Relaxed surfaces of InTlCa2 (Fm-3m)

Miller indices refer to the conventional cell with roughly a = 7.7 Å. A slab's termination, or an adsorbate's site, needn't be the most stable one. Unless it was free, the lattice is the bulk crystal's, which may come from another functional.

A (110) slab (12 Ca, 6 In and 6 Tl atoms), relaxed in r2SCAN:
24
Lattice="5.4466 0 0 0 7.7026 0 0 0 28.6364" pbc="T T F"
Ca 2.723 1.911 7.348
Ca 2.723 5.791 7.348
In 0 0 7.58
Tl 0 3.851 7.587
Tl 2.723 0 10.015
In 2.723 3.851 10.005
Ca 0 1.92 10.328
Ca 0 5.783 10.328
Ca 2.723 1.93 12.844
Ca 2.723 5.773 12.844
In 0 0 13.099
Tl 0 3.851 13.11
Tl 2.723 0 15.526
In 2.723 3.851 15.538
Ca 0 1.922 15.792
Ca 0 5.781 15.792
Ca 2.723 1.932 18.308
Ca 2.723 5.771 18.308
In 0 0 18.632
Tl 0 3.851 18.622
Tl 2.723 0 21.049
In 2.723 3.851 21.056
Ca 0 1.94 21.289
Ca 0 5.762 21.289

A (331) slab (28 Ca, 14 In and 14 Tl atoms), relaxed in r2SCAN:
56
Lattice="10.8932 0 0 2.7233 11.8705 0 0 0 27.3897" pbc="T T F"
Tl 5.322 3.48 7.726
Ca 2.476 1.908 7.93
Ca 8.169 1.939 8.027
In 5.329 0.344 8.321
Ca 10.547 10.015 8.575
In 13.486 11.724 8.553
Ca 5.493 10.092 8.818
Tl 2.531 8.446 9.149
Ca 5.12 6.245 9.344
Tl 8.053 7.881 9.361
Ca 10.943 6.179 9.664
In 7.975 4.572 10.023
In 2.694 4.189 10.197
Ca 10.733 2.535 10.587
Ca 5.484 2.45 10.803
Tl 8.197 0.417 10.952
Tl 2.603 0.784 10.985
Ca 8.08 10.629 11.418
In 10.858 8.814 11.672
Ca 2.776 10.582 11.671
In 5.496 8.537 11.782
Ca 2.649 6.857 12.36
Tl 5.449 5.168 12.528
Ca 8.25 6.813 12.484
Tl 10.913 4.85 12.864
Ca 8.121 3.105 13.263
Ca 2.777 3.147 13.365
In 10.913 1.402 13.608
In 5.427 1.097 13.782
Ca 5.393 11.223 14.025
Ca 10.942 11.265 14.126
Tl 8.15 9.519 14.525
Ca 10.813 7.557 14.905
Tl 2.721 9.201 14.862
Ca 5.52 7.513 15.03
In 2.674 5.832 15.608
Ca 5.394 3.788 15.719
In 8.205 5.556 15.718
Ca 10.983 3.74 15.972
Tl 2.844 1.715 16.404
Tl 8.142 2.082 16.438
Ca 10.855 0.049 16.587
Ca 8.33 11.835 16.802
In 5.475 10.181 17.193
In 11.088 9.798 17.366
Ca 8.12 8.191 17.725
Tl 11.01 6.488 18.029
Ca 3.05 8.124 18.046
Tl 5.639 5.924 18.241
Ca 2.677 4.278 18.572
In 5.577 2.646 18.837
Ca 8.516 4.354 18.815
In 11.011 2.155 19.069
Ca 8.171 0.56 19.363
Ca 2.97 0.591 19.46
Tl 2.848 10.89 19.663

A (111) slab (16 Ca, 8 In and 8 Tl atoms), relaxed in r2SCAN:
32
Lattice="5.4466 0 0 0 9.4337 0 0 0 32.8084" pbc="T T F"
Tl 0 3.159 7.735
Ca 2.723 1.464 8.446
Ca 0 6.329 8.717
In 2.723 4.589 9.43
In 0 0.097 9.685
Ca 2.723 7.79 10.78
Ca 0 3.198 10.95
Tl 2.723 1.495 11.742
Tl 0 6.353 12.102
Ca 2.723 4.67 13.002
Ca 0 0.044 13.104
In 2.723 7.791 14.07
In 0 3.214 14.282
Ca 2.723 1.519 15.198
Ca 0 6.336 15.373
Tl 2.723 4.616 16.298
Tl 0 0.101 16.511
Ca 2.723 7.814 17.436
Ca 0 3.197 17.61
In 2.723 1.503 18.527
In 0 6.359 18.738
Ca 2.723 4.673 19.704
Ca 0 0.047 19.806
Tl 2.723 7.797 20.706
Tl 0 3.222 21.066
Ca 2.723 1.519 21.858
Ca 0 6.36 22.028
In 2.723 4.62 23.123
In 0 0.128 23.378
Ca 2.723 7.821 24.091
Ca 0 3.252 24.363
Tl 2.723 1.558 25.073
